Relaxed crystal structures

Sr4PbO5 (I4/m), relaxed in r2SCAN:
{"group": "I4/m", "cell": {"a": 8.175, "c": 5.164}, "sites": [["Pb", "2a", 0, 0, 0], ["Sr", "8h", 0.2005, 0.3978, 0], ["O", "2b", 0, 0, 0.5], ["O", "8h", 0.3068, 0.1032, 0]]}

Sr3PbO4 (R3m), relaxed in r2SCAN:
{"group": "R3m", "cell": {"a": 7.376, "c": 8.892}, "sites": [["Pb", "3a", 0, 0, 0], ["Sr", "9b", 0.166, -0.166, 0.3293], ["O", "9b", -0.1478, 0.1478, 0.1464], ["O", "3a", 0, 0, 0.4995]]}

Sr3PbO4 (Fmm2), relaxed in r2SCAN:
{"group": "Fmm2", "cell": {"a": 7.407, "b": 10.307, "c": 7.314}, "sites": [["Sr", "4a", 0, 0, 0], ["Sr", "8b", 0.25, 0.25, 0.2473], ["Pb", "4a", 0, 0, 0.4938], ["O", "8c", 0, 0.2408, 0.9915], ["O", "8d", 0.2175, 0, 0.2798]]}

SrPbTi2O6 (I4mm), relaxed in r2SCAN:
{"group": "I4mm", "cell": {"a": 5.516, "c": 8.092}, "sites": [["Pb", "2a", 0, 0, 0.008], ["Sr", "2a", 0, 0, 0.493], ["Ti", "4b", 0, 0.5, 0.2415], ["O", "4b", 0, 0.5, 0.4646], ["O", "8c", 0.2472, 0.2472, 0.2129]]}

Sr2CaPbO4 (Fmm2), relaxed in r2SCAN:
{"group": "Fmm2", "cell": {"a": 7.313, "b": 10.111, "c": 7.206}, "sites": [["Ca", "4a", 0, 0, 0], ["Sr", "8b", 0.25, 0.25, 0.2392], ["Pb", "4a", 0, 0, 0.4875], ["O", "8c", 0, 0.2298, 0.9851], ["O", "8d", 0.2174, 0, 0.267]]}
